Relaxed structures: R-3m Bi4Se3(0001) on I-43m Li3NbO4(110)

10 cells of Bi4Se3(0001) on 3 of Li3NbO4(110), with [10-10] along [1-1-1]; the film is strained by −2.2% and −4.2% in the plane and +5.6% along its normal. The learned potential PET-MAD placed the film on the substrate, for up to three pairs of terminations. DFT then relaxed up to 6 Å on each side of the interface, with the rest of the substrate held and the rest of the film rigid, and the same atoms of each slab alone.

The interface (40 Bi, 108 Li, 36 Nb, 144 O and 30 Se atoms), relaxed in r2SCAN+rVV10:
358
Lattice="7.2394 0 0 0 20.4762 0 0 0 44.8" pbc="T T F"
O 5.405 5.027 6.65
O 2.992 11.852 6.65
O 0.579 18.677 6.65
O 2.942 6.767 6.653
O 0.528 13.593 6.653
O 5.355 20.418 6.653
Li 4.503 3.428 6.862
Li 1.738 5.383 6.868
Li 2.09 10.254 6.862
Li 6.565 12.208 6.868
Li 6.916 17.079 6.862
Li 4.152 19.034 6.868
Nb 4.22 5.96 7.668
Nb 1.807 12.786 7.668
Nb 6.633 19.611 7.668
O 3.055 4.314 7.887
O 0.642 11.14 7.887
O 5.468 17.965 7.887
Li 4.36 0.784 8.129
Li 6.528 4.368 8.127
Li 1.947 7.61 8.129
Li 4.115 11.193 8.127
Li 6.773 14.435 8.129
Li 1.702 18.018 8.127
O 0.556 0.782 8.181
O 5.417 2.509 8.158
O 0.564 5.939 8.16
O 5.383 7.607 8.181
O 3.004 9.335 8.158
O 5.39 12.765 8.16
O 2.969 14.433 8.181
O 0.591 16.16 8.158
O 2.977 19.59 8.16
Li 1.964 2.77 8.321
Li 6.79 9.596 8.321
Li 4.377 16.421 8.321
O 5.59 0.005 9.494
O 2.963 1.64 9.464
Nb 6.552 1.913 9.505
O 0.563 3.337 9.463
Li 4.121 3.368 9.509
Li 1.801 5.006 9.511
O 5.382 5.27 9.494
O 3.177 6.83 9.494
Nb 6.862 6.813 9.504
O 0.55 8.466 9.464
Nb 4.139 8.739 9.505
Li 1.708 10.193 9.509
O 5.389 10.163 9.463
Li 6.628 11.832 9.511
O 2.969 12.095 9.494
Nb 4.449 13.638 9.504
O 0.764 13.655 9.494
O 5.376 15.291 9.464
Nb 1.726 15.564 9.505
O 2.976 16.988 9.463
Li 6.535 17.019 9.509
Li 4.214 18.657 9.511
O 0.556 18.921 9.494
Nb 2.036 20.464 9.504
O 0.553 0.779 10.861
O 5.502 2.503 10.947
O 3.07 4.341 10.934
O 0.528 6.02 10.948
O 5.379 7.604 10.861
O 3.089 9.328 10.947
O 0.657 11.166 10.934
O 5.354 12.845 10.948
O 2.966 14.43 10.861
O 0.675 16.154 10.947
O 5.483 17.992 10.934
O 2.941 19.671 10.948
Li 1.899 2.685 10.953
Li 6.725 9.51 10.953
Li 4.312 16.336 10.953
Li 4.177 0.93 11.135
Li 6.723 4.251 11.136
Li 1.764 7.756 11.135
Li 4.309 11.076 11.136
Li 6.591 14.581 11.135
Li 1.896 17.901 11.136
Nb 4.149 5.869 11.153
Nb 1.736 12.694 11.153
Nb 6.562 19.519 11.153
Li 4.315 3.306 12.361
Li 1.679 5.17 12.361
O 5.393 5.163 12.374
O 3.07 6.805 12.374
Li 1.901 10.132 12.361
O 2.979 11.988 12.374
Li 6.505 11.995 12.361
O 0.657 13.63 12.374
Li 6.728 16.957 12.361
O 0.566 18.813 12.374
Li 4.092 18.821 12.361
O 5.483 20.456 12.374
O 2.979 1.75 12.525
Li 6.505 1.757 12.537
O 0.657 3.392 12.525
Li 6.728 6.719 12.537
O 0.566 8.575 12.525
Li 4.092 8.583 12.537
O 5.483 10.218 12.525
Li 4.315 13.544 12.537
Li 1.679 15.408 12.537
O 5.393 15.401 12.525
O 3.07 17.043 12.525
Li 1.901 20.37 12.537
Nb 1.733 2.45 13.738
Nb 6.559 9.276 13.738
Nb 4.146 16.101 13.738
Li 4.315 0.83 13.791
Li 6.584 4.345 13.791
Li 1.901 7.656 13.791
Li 4.171 11.17 13.791
Li 6.728 14.481 13.791
Li 1.758 17.995 13.791
O 0.657 0.929 13.947
O 5.483 7.754 13.947
O 3.07 14.579 13.947
O 5.36 2.591 13.982
O 0.657 5.917 13.982
Li 4.315 6.102 13.975
O 2.947 9.417 13.982
O 5.483 12.742 13.982
Li 1.901 12.927 13.975
O 0.533 16.242 13.982
O 3.07 19.568 13.982
Li 6.728 19.753 13.975
O 2.963 4.191 14.057
O 0.55 11.016 14.057
O 5.376 17.842 14.057
Li 6.584 1.549 15.405
O 2.963 1.856 15.405
O 0.762 3.413 15.405
Nb 4.455 3.413 15.405
O 5.36 5.055 15.405
Nb 1.733 5.337 15.405
O 2.979 6.738 15.405
Li 6.505 6.724 15.405
Li 4.171 8.374 15.405
O 0.55 8.682 15.405
Nb 2.042 10.238 15.405
O 5.589 10.238 15.405
O 2.947 11.881 15.405
Nb 6.559 12.163 15.405
Li 4.092 13.549 15.405
O 0.566 13.564 15.405
Li 1.758 15.2 15.405
O 5.376 15.507 15.405
O 3.176 17.064 15.405
Nb 6.868 17.064 15.405
O 0.533 18.706 15.405
Nb 4.146 18.988 15.405
Li 1.679 20.375 15.405
O 5.393 20.389 15.405
O 5.36 2.591 16.827
O 2.963 4.191 16.753
O 0.657 5.917 16.827
Li 4.315 6.102 16.834
O 2.947 9.417 16.827
O 0.55 11.016 16.753
O 5.483 12.742 16.827
Li 1.901 12.927 16.834
O 0.533 16.242 16.827
O 5.376 17.842 16.753
O 3.07 19.568 16.827
Li 6.728 19.753 16.834
O 0.657 0.929 16.863
O 5.483 7.754 16.863
O 3.07 14.579 16.863
Li 4.315 0.83 17.019
Li 6.584 4.345 17.019
Li 1.901 7.656 17.019
Li 4.171 11.17 17.019
Li 6.728 14.481 17.019
Li 1.758 17.995 17.019
Nb 1.733 2.45 17.072
Nb 6.559 9.276 17.072
Nb 4.146 16.101 17.072
O 2.979 1.75 18.285
Li 6.505 1.757 18.272
O 0.657 3.392 18.285
Li 6.728 6.719 18.272
O 0.566 8.575 18.285
Li 4.092 8.583 18.272
O 5.483 10.218 18.285
Li 4.315 13.544 18.272
Li 1.679 15.408 18.272
O 5.393 15.401 18.285
O 3.07 17.043 18.285
Li 1.901 20.37 18.272
Li 4.315 3.306 18.448
Li 1.679 5.17 18.448
O 5.393 5.163 18.436
O 3.07 6.805 18.436
Li 1.901 10.132 18.448
O 2.979 11.988 18.436
Li 6.505 11.995 18.448
O 0.657 13.63 18.436
Li 6.728 16.957 18.448
O 0.566 18.813 18.436
Li 4.092 18.821 18.448
O 5.483 20.456 18.436
Li 4.175 0.929 19.692
Li 6.723 4.238 19.69
Nb 4.151 5.871 19.654
Li 1.756 7.75 19.687
Li 4.306 11.07 19.69
Nb 1.736 12.693 19.652
Li 6.587 14.574 19.692
Li 1.894 17.9 19.695
Nb 6.569 19.525 19.654
O 5.507 2.5 19.88
Li 1.898 2.681 19.874
O 3.072 4.344 19.877
O 0.521 6.021 19.873
O 3.087 9.323 19.864
Li 6.718 9.506 19.867
O 0.654 11.167 19.865
O 5.347 12.847 19.872
O 0.679 16.15 19.872
Li 4.313 16.337 19.872
O 5.489 17.998 19.878
O 2.939 19.678 19.873
O 0.55 0.78 19.956
O 5.374 7.6 19.954
O 2.962 14.428 19.953
O 5.584 0.001 21.325
Nb 6.549 1.91 21.333
Li 4.117 3.359 21.321
Li 1.795 4.998 21.316
O 5.38 5.265 21.326
O 3.165 6.829 21.317
Nb 6.854 6.805 21.323
Nb 4.125 8.733 21.317
Li 1.691 10.176 21.296
Li 6.605 11.818 21.297
O 2.965 12.083 21.308
Nb 4.438 13.633 21.322
O 0.748 13.652 21.311
Nb 1.724 15.559 21.321
Li 6.532 17.001 21.308
Li 4.21 18.652 21.313
O 0.568 18.912 21.308
Nb 2.039 20.462 21.328
O 2.957 1.643 21.364
O 0.561 3.332 21.37
O 0.534 8.461 21.358
O 5.377 10.155 21.354
O 5.363 15.287 21.366
O 2.977 16.98 21.365
Li 6.743 9.554 22.543
O 0.555 0.776 22.628
Li 1.938 2.736 22.561
O 5.374 7.61 22.633
O 2.954 14.416 22.63
Li 4.352 16.391 22.561
Li 4.339 0.792 22.731
O 5.413 2.512 22.679
Li 6.543 4.351 22.722
O 0.56 5.938 22.669
Li 1.913 7.622 22.702
O 2.982 9.334 22.651
Li 4.118 11.169 22.708
O 5.372 12.756 22.665
Li 6.739 14.454 22.707
O 0.586 16.153 22.661
Li 1.744 17.999 22.708
O 2.992 19.596 22.669
O 0.63 11.146 22.85
O 3.062 4.333 22.891
O 5.479 17.969 22.885
Nb 4.201 5.953 23.112
Nb 1.766 12.758 23.086
Nb 6.62 19.58 23.09
Li 4.473 3.415 24.021
Li 1.722 5.355 24
Li 2.009 10.23 23.961
Li 6.541 12.163 23.967
Li 6.904 17.052 23.997
Li 4.144 18.994 24.02
O 2.951 11.835 24.143
O 0.527 13.575 24.141
O 0.592 18.679 24.126
O 5.392 5.058 24.176
O 2.945 6.781 24.152
O 5.396 20.398 24.172
Bi 6.966 7.103 26.361
Bi 6.96 2.938 26.534
Bi 3.34 9.161 26.507
Bi 3.268 0.955 26.602
Bi 3.434 13.345 26.559
Bi 6.881 15.346 26.629
Bi 3.299 4.967 26.723
Bi 6.936 11.127 26.705
Bi 3.325 17.302 26.682
Bi 6.949 19.439 26.821
Bi 4.629 7.135 28.226
Bi 0.784 5.082 28.308
Bi 0.96 9.003 28.323
Bi 0.986 13.284 28.276
Bi 4.606 2.914 28.399
Bi 4.467 11.207 28.369
Bi 0.957 1.074 28.497
Bi 4.565 15.321 28.517
Bi 0.932 17.303 28.477
Bi 4.455 19.415 28.452
Se 5.774 0.965 31.189
Se 2.161 3.032 31.177
Se 5.77 5.065 31.187
Se 2.164 7.109 31.182
Se 5.777 9.161 31.18
Se 2.148 11.207 31.179
Se 5.78 13.253 31.18
Se 2.156 15.296 31.189
Se 5.775 17.358 31.179
Se 2.149 19.398 31.187
Bi 3.372 0.971 32.763
Bi 6.992 3.019 32.763
Bi 3.372 5.066 32.763
Bi 6.992 7.114 32.763
Bi 3.372 9.161 32.763
Bi 6.992 11.209 32.763
Bi 3.372 13.257 32.763
Bi 6.992 15.304 32.763
Bi 3.372 17.352 32.763
Bi 6.992 19.4 32.763
Se 0.981 0.97 34.646
Se 4.601 3.018 34.646
Se 0.981 5.066 34.646
Se 4.601 7.113 34.646
Se 0.981 9.161 34.646
Se 4.601 11.209 34.646
Se 0.981 13.256 34.646
Se 4.601 15.304 34.646
Se 0.981 17.351 34.646
Se 4.601 19.399 34.646
Bi 5.83 0.971 36.609
Bi 2.21 3.018 36.609
Bi 5.83 5.066 36.609
Bi 2.21 7.113 36.609
Bi 5.83 9.161 36.609
Bi 2.21 11.209 36.609
Bi 5.83 13.256 36.609
Bi 2.21 15.304 36.609
Bi 5.83 17.352 36.609
Bi 2.21 19.399 36.609
Se 3.428 0.968 38.151
Se 7.047 3.016 38.151
Se 3.428 5.063 38.151
Se 7.047 7.111 38.151
Se 3.428 9.159 38.151
Se 7.047 11.206 38.151
Se 3.428 13.254 38.151
Se 7.047 15.302 38.151
Se 3.428 17.349 38.151
Se 7.047 19.397 38.151

The strained slab of R-3m Bi4Se3(0001) alone (40 Bi and 30 Se atoms), relaxed in r2SCAN+rVV10:
70
Lattice="7.2394 0 0 0 20.4762 0 0 0 25.6" pbc="T T F"
Bi 3.326 0.962 7.046
Bi 6.946 3.009 7.046
Bi 3.327 5.058 7.047
Bi 6.946 7.107 7.047
Bi 3.327 9.157 7.046
Bi 6.946 11.206 7.046
Bi 3.326 13.254 7.045
Bi 6.946 15.3 7.045
Bi 3.326 17.346 7.044
Bi 6.946 19.392 7.045
Bi 0.926 0.961 8.824
Bi 4.545 3.009 8.823
Bi 0.925 5.058 8.823
Bi 4.545 7.108 8.823
Bi 0.925 9.157 8.823
Bi 4.545 11.206 8.823
Bi 0.926 13.254 8.823
Bi 4.546 15.3 8.823
Bi 0.926 17.346 8.823
Bi 4.546 19.391 8.824
Se 5.788 0.968 11.616
Se 2.168 3.016 11.615
Se 5.788 5.063 11.615
Se 2.168 7.111 11.615
Se 5.788 9.158 11.615
Se 2.168 11.206 11.615
Se 5.788 13.254 11.616
Se 2.168 15.301 11.616
Se 5.788 17.349 11.616
Se 2.168 19.396 11.616
Bi 3.385 0.968 13.196
Bi 7.005 3.016 13.196
Bi 3.385 5.064 13.196
Bi 7.005 7.111 13.196
Bi 3.385 9.159 13.196
Bi 7.005 11.206 13.196
Bi 3.385 13.254 13.196
Bi 7.005 15.302 13.196
Bi 3.385 17.349 13.196
Bi 7.005 19.397 13.196
Se 0.994 0.968 15.079
Se 4.613 3.015 15.079
Se 0.994 5.063 15.079
Se 4.613 7.111 15.079
Se 0.994 9.158 15.079
Se 4.613 11.206 15.079
Se 0.994 13.254 15.079
Se 4.613 15.301 15.079
Se 0.994 17.349 15.079
Se 4.613 19.396 15.079
Bi 5.843 0.968 17.042
Bi 2.223 3.016 17.042
Bi 5.843 5.063 17.042
Bi 2.223 7.111 17.042
Bi 5.843 9.159 17.042
Bi 2.223 11.206 17.042
Bi 5.843 13.254 17.042
Bi 2.223 15.301 17.042
Bi 5.843 17.349 17.042
Bi 2.223 19.397 17.042
Se 3.44 0.966 18.584
Se 7.06 3.013 18.584
Se 3.44 5.061 18.584
Se 7.06 7.109 18.584
Se 3.44 9.156 18.584
Se 7.06 11.204 18.584
Se 3.44 13.251 18.584
Se 7.06 15.299 18.584
Se 3.44 17.347 18.584
Se 7.06 19.394 18.584

The interface (40 Bi, 108 Li, 36 Nb, 144 O and 30 Se atoms), relaxed in r2SCAN+rVV10:
358
Lattice="7.2394 0 0 0 20.4762 0 0 0 44.8" pbc="T T F"
O 5.405 5.027 6.729
O 2.942 6.767 6.731
O 2.992 11.852 6.729
O 0.528 13.593 6.731
O 0.579 18.677 6.729
O 5.355 20.418 6.731
Li 4.503 3.428 6.941
Li 1.738 5.383 6.947
Li 2.09 10.254 6.941
Li 6.565 12.208 6.947
Li 6.916 17.079 6.941
Li 4.152 19.034 6.947
Nb 4.22 5.96 7.747
Nb 1.807 12.786 7.747
Nb 6.633 19.611 7.747
O 3.055 4.314 7.965
O 0.642 11.14 7.965
O 5.468 17.965 7.965
Li 4.36 0.784 8.208
O 5.417 2.509 8.237
Li 6.528 4.368 8.205
O 0.564 5.939 8.239
Li 1.947 7.61 8.208
O 3.004 9.335 8.237
Li 4.115 11.193 8.205
O 5.39 12.765 8.239
Li 6.773 14.435 8.208
O 0.591 16.16 8.237
Li 1.702 18.018 8.205
O 2.977 19.59 8.239
O 0.556 0.782 8.259
O 5.383 7.607 8.259
O 2.969 14.433 8.259
Li 1.964 2.77 8.4
Li 6.79 9.596 8.4
Li 4.377 16.421 8.4
O 2.963 1.64 9.543
O 0.563 3.337 9.541
O 0.55 8.466 9.543
O 5.389 10.163 9.541
O 5.376 15.291 9.543
O 2.976 16.988 9.541
O 5.59 0.005 9.573
Nb 6.552 1.913 9.584
Li 4.121 3.368 9.588
Li 1.801 5.006 9.59
O 5.382 5.27 9.572
O 3.177 6.83 9.573
Nb 6.862 6.813 9.582
Nb 4.139 8.739 9.584
Li 1.708 10.193 9.588
Li 6.628 11.832 9.59
O 2.969 12.095 9.572
Nb 4.449 13.638 9.582
O 0.764 13.655 9.573
Nb 1.726 15.564 9.584
Li 6.535 17.019 9.588
Li 4.214 18.657 9.59
O 0.556 18.921 9.572
Nb 2.036 20.464 9.582
O 0.553 0.779 10.94
O 5.379 7.604 10.94
O 2.966 14.43 10.94
O 5.502 2.503 11.025
Li 1.899 2.685 11.032
O 3.07 4.341 11.013
O 0.528 6.02 11.026
O 3.089 9.328 11.025
Li 6.725 9.51 11.032
O 0.657 11.166 11.013
O 5.354 12.845 11.026
O 0.675 16.154 11.025
Li 4.312 16.336 11.032
O 5.483 17.992 11.013
O 2.941 19.671 11.026
Li 4.177 0.93 11.213
Li 6.723 4.251 11.215
Nb 4.149 5.869 11.232
Li 1.764 7.756 11.213
Li 4.309 11.076 11.215
Nb 1.736 12.694 11.232
Li 6.591 14.581 11.213
Li 1.896 17.901 11.215
Nb 6.562 19.519 11.232
Li 4.315 3.306 12.44
Li 1.679 5.17 12.44
Li 1.901 10.132 12.44
Li 6.505 11.995 12.44
Li 6.728 16.957 12.44
Li 4.092 18.821 12.44
O 5.393 5.163 12.453
O 3.07 6.805 12.453
O 2.979 11.988 12.453
O 0.657 13.63 12.453
O 0.566 18.813 12.453
O 5.483 20.456 12.453
O 2.979 1.75 12.603
Li 6.505 1.757 12.616
O 0.657 3.392 12.603
Li 6.728 6.719 12.616
O 0.566 8.575 12.603
Li 4.092 8.583 12.616
O 5.483 10.218 12.603
Li 4.315 13.544 12.616
Li 1.679 15.408 12.616
O 5.393 15.401 12.603
O 3.07 17.043 12.603
Li 1.901 20.37 12.616
Nb 1.733 2.45 13.816
Nb 6.559 9.276 13.816
Nb 4.146 16.101 13.816
Li 4.315 0.83 13.869
Li 6.584 4.345 13.869
Li 1.901 7.656 13.869
Li 4.171 11.17 13.869
Li 6.728 14.481 13.869
Li 1.758 17.995 13.869
O 0.657 0.929 14.026
O 5.483 7.754 14.026
O 3.07 14.579 14.026
O 5.36 2.591 14.061
O 2.963 4.191 14.136
O 0.657 5.917 14.061
Li 4.315 6.102 14.054
O 2.947 9.417 14.061
O 0.55 11.016 14.136
O 5.483 12.742 14.061
Li 1.901 12.927 14.054
O 0.533 16.242 14.061
O 5.376 17.842 14.136
O 3.07 19.568 14.061
Li 6.728 19.753 14.054
Li 6.584 1.549 15.483
O 2.963 1.856 15.483
O 0.762 3.413 15.483
Nb 4.455 3.413 15.483
O 5.36 5.055 15.483
Nb 1.733 5.337 15.483
O 2.979 6.738 15.483
Li 6.505 6.724 15.483
Li 4.171 8.374 15.483
O 0.55 8.682 15.483
Nb 2.042 10.238 15.483
O 5.589 10.238 15.483
O 2.947 11.881 15.483
Nb 6.559 12.163 15.483
Li 4.092 13.549 15.483
O 0.566 13.564 15.483
Li 1.758 15.2 15.483
O 5.376 15.507 15.483
O 3.176 17.064 15.483
Nb 6.868 17.064 15.483
O 0.533 18.706 15.483
Nb 4.146 18.988 15.483
Li 1.679 20.375 15.483
O 5.393 20.389 15.483
O 2.963 4.191 16.831
O 0.55 11.016 16.831
O 5.376 17.842 16.831
O 0.657 0.929 16.941
O 5.36 2.591 16.906
O 0.657 5.917 16.906
Li 4.315 6.102 16.913
O 5.483 7.754 16.941
O 2.947 9.417 16.906
O 5.483 12.742 16.906
Li 1.901 12.927 16.913
O 3.07 14.579 16.941
O 0.533 16.242 16.906
O 3.07 19.568 16.906
Li 6.728 19.753 16.913
Li 4.315 0.83 17.098
Li 6.584 4.345 17.098
Li 1.901 7.656 17.098
Li 4.171 11.17 17.098
Li 6.728 14.481 17.098
Li 1.758 17.995 17.098
Nb 1.733 2.45 17.15
Nb 6.559 9.276 17.15
Nb 4.146 16.101 17.15
O 2.979 1.75 18.363
Li 6.505 1.757 18.351
O 0.657 3.392 18.363
Li 6.728 6.719 18.351
O 0.566 8.575 18.363
Li 4.092 8.583 18.351
O 5.483 10.218 18.363
Li 4.315 13.544 18.351
Li 1.679 15.408 18.351
O 5.393 15.401 18.363
O 3.07 17.043 18.363
Li 1.901 20.37 18.351
Li 4.315 3.306 18.527
Li 1.679 5.17 18.527
O 5.393 5.163 18.514
O 3.07 6.805 18.514
Li 1.901 10.132 18.527
O 2.979 11.988 18.514
Li 6.505 11.995 18.527
O 0.657 13.63 18.514
Li 6.728 16.957 18.527
O 0.566 18.813 18.514
Li 4.092 18.821 18.527
O 5.483 20.456 18.514
Nb 4.152 5.87 19.73
Nb 1.739 12.696 19.73
Nb 6.563 19.522 19.731
Li 4.177 0.93 19.762
Li 6.723 4.253 19.76
Li 1.758 7.751 19.762
Li 4.304 11.073 19.77
Li 6.591 14.577 19.77
Li 1.896 17.888 19.766
O 5.508 2.505 19.933
Li 1.903 2.689 19.94
O 3.073 4.342 19.95
O 0.526 6.023 19.947
O 3.09 9.32 19.946
Li 6.722 9.509 19.942
Li 4.308 16.332 19.949
O 2.937 19.67 19.949
O 0.554 0.777 20.024
O 5.378 7.601 20.028
O 0.657 11.17 19.951
O 5.347 12.854 19.951
O 2.96 14.433 20.036
O 0.679 16.152 19.962
O 5.485 17.996 19.961
O 5.583 0.014 21.383
O 2.958 1.64 21.428
Nb 6.552 1.919 21.381
O 0.566 3.339 21.425
Li 4.115 3.362 21.384
Li 1.797 5 21.382
O 5.389 5.26 21.388
O 3.171 6.819 21.396
Nb 6.86 6.807 21.397
O 0.542 8.462 21.43
Nb 4.136 8.727 21.392
Li 1.699 10.164 21.378
O 5.385 10.153 21.433
Li 6.608 11.822 21.378
O 2.971 12.082 21.38
Nb 4.443 13.641 21.402
O 0.75 13.65 21.396
O 5.365 15.296 21.449
Nb 1.719 15.559 21.415
Li 6.532 17.012 21.397
Li 4.204 18.653 21.393
O 0.551 18.922 21.404
Nb 2.031 20.462 21.392
O 2.971 16.983 21.451
Li 1.934 2.735 22.612
Li 6.759 9.556 22.614
Li 4.357 16.408 22.629
O 0.557 0.798 22.7
Li 4.335 0.819 22.748
O 5.413 2.521 22.717
O 0.567 5.94 22.742
O 5.382 7.598 22.706
O 2.997 9.317 22.733
O 5.389 12.763 22.739
O 2.956 14.415 22.706
O 2.971 19.596 22.742
Li 6.551 4.349 22.772
Li 1.931 7.614 22.785
Li 4.144 11.171 22.765
Li 6.746 14.441 22.803
O 0.582 16.165 22.761
Li 1.715 18.015 22.797
O 3.061 4.315 22.959
O 0.637 11.122 22.959
O 5.466 17.997 22.99
Nb 4.208 5.931 23.182
Nb 1.779 12.736 23.159
Nb 6.617 19.626 23.181
Li 4.489 3.397 24.062
Li 1.737 5.355 24.051
Li 2.078 10.208 24.065
Li 6.535 12.157 24.074
Li 6.889 17.091 24.082
Li 4.14 19.057 24.07
O 5.358 0.006 24.191
O 5.403 5.011 24.215
O 2.971 6.758 24.234
O 2.993 11.828 24.182
O 0.54 13.555 24.223
O 0.561 18.728 24.244
Se 2.153 0.563 26.475
Se 5.747 2.624 26.52
Se 5.82 6.807 26.509
Se 2.107 8.871 26.523
Se 5.773 10.874 26.515
Se 5.735 14.955 26.52
Se 2.135 16.955 26.536
Se 2.12 4.622 26.573
Se 5.71 18.913 26.63
Se 2.139 12.94 26.663
Bi 6.981 0.58 28.028
Bi 3.394 6.763 27.986
Bi 3.352 2.566 28.1
Bi 6.935 4.706 28.075
Bi 6.969 8.801 28.094
Bi 3.334 10.887 28.109
Bi 6.982 12.91 28.102
Bi 3.354 14.965 28.128
Bi 6.949 16.944 28.145
Bi 3.317 18.998 28.111
Se 4.59 0.594 30.018
Se 0.937 2.628 29.995
Se 4.549 4.716 29.985
Se 0.973 6.745 29.995
Se 4.57 8.76 30.021
Se 0.978 10.866 30.04
Se 0.934 19.035 30.042
Se 4.583 12.884 30.072
Se 0.97 14.921 30.079
Se 4.592 17.002 30.067
Bi 2.175 0.6 31.947
Bi 5.795 2.648 31.947
Bi 2.175 4.696 31.947
Bi 5.795 6.743 31.947
Bi 2.175 8.791 31.947
Bi 5.795 10.838 31.947
Bi 2.175 12.886 31.947
Bi 5.795 14.934 31.947
Bi 2.175 16.981 31.947
Bi 5.795 19.029 31.947
Se 7.021 0.6 33.518
Se 3.401 2.648 33.518
Se 7.021 4.696 33.518
Se 3.401 6.743 33.518
Se 7.021 8.791 33.518
Se 3.401 10.839 33.518
Se 7.021 12.886 33.518
Se 3.401 14.934 33.518
Se 7.021 16.981 33.518
Se 3.401 19.029 33.518
Bi 4.629 0.611 36.306
Bi 1.009 2.659 36.306
Bi 4.629 4.706 36.306
Bi 1.009 6.754 36.306
Bi 4.629 8.801 36.306
Bi 1.009 10.849 36.306
Bi 4.629 12.897 36.306
Bi 1.009 14.944 36.306
Bi 4.629 16.992 36.306
Bi 1.009 19.04 36.306
Bi 2.238 0.612 38.126
Bi 5.858 2.659 38.126
Bi 2.238 4.707 38.126
Bi 5.858 6.754 38.126
Bi 2.238 8.802 38.126
Bi 5.858 10.85 38.126
Bi 2.238 12.897 38.126
Bi 5.858 14.945 38.126
Bi 2.238 16.993 38.126
Bi 5.858 19.04 38.126

The strained slab of R-3m Bi4Se3(0001) alone (40 Bi and 30 Se atoms), relaxed in r2SCAN+rVV10:
70
Lattice="7.2394 0 0 0 20.4762 0 0 0 25.6" pbc="T T F"
Se 2.14 0.591 7.007
Se 5.76 2.639 7.008
Se 2.14 4.686 7.007
Se 5.76 6.734 7.008
Se 2.14 8.782 7.008
Se 5.76 10.829 7.008
Se 2.14 12.877 7.008
Se 5.76 14.925 7.008
Se 2.14 16.972 7.008
Se 5.76 19.02 7.008
Bi 6.975 0.592 8.552
Bi 3.355 2.639 8.552
Bi 6.975 4.687 8.552
Bi 3.355 6.735 8.551
Bi 6.975 8.783 8.553
Bi 3.356 10.83 8.552
Bi 6.975 12.878 8.552
Bi 3.356 14.926 8.552
Bi 6.975 16.973 8.552
Bi 3.355 19.021 8.552
Se 4.585 0.591 10.495
Se 0.965 2.639 10.495
Se 4.585 4.687 10.494
Se 0.965 6.734 10.495
Se 4.585 8.781 10.495
Se 0.965 10.829 10.495
Se 4.585 12.877 10.495
Se 0.965 14.924 10.495
Se 4.585 16.972 10.495
Se 0.965 19.02 10.495
Bi 2.182 0.589 12.407
Bi 5.801 2.636 12.407
Bi 2.182 4.684 12.407
Bi 5.801 6.731 12.407
Bi 2.182 8.779 12.407
Bi 5.801 10.827 12.407
Bi 2.182 12.874 12.407
Bi 5.801 14.922 12.407
Bi 2.182 16.97 12.407
Bi 5.801 19.017 12.407
Se 7.028 0.589 13.977
Se 3.408 2.636 13.977
Se 7.028 4.684 13.977
Se 3.408 6.732 13.977
Se 7.028 8.779 13.977
Se 3.408 10.827 13.977
Se 7.028 12.875 13.977
Se 3.408 14.922 13.977
Se 7.028 16.97 13.977
Se 3.408 19.017 13.977
Bi 4.636 0.599 16.766
Bi 1.016 2.647 16.766
Bi 4.636 4.695 16.766
Bi 1.016 6.742 16.766
Bi 4.636 8.79 16.766
Bi 1.016 10.837 16.766
Bi 4.636 12.885 16.766
Bi 1.016 14.933 16.766
Bi 4.636 16.98 16.766
Bi 1.016 19.028 16.766
Bi 2.245 0.6 18.586
Bi 5.865 2.648 18.586
Bi 2.245 4.695 18.586
Bi 5.865 6.743 18.586
Bi 2.245 8.79 18.586
Bi 5.865 10.838 18.586
Bi 2.245 12.886 18.586
Bi 5.865 14.933 18.586
Bi 2.245 16.981 18.586
Bi 5.865 19.029 18.586
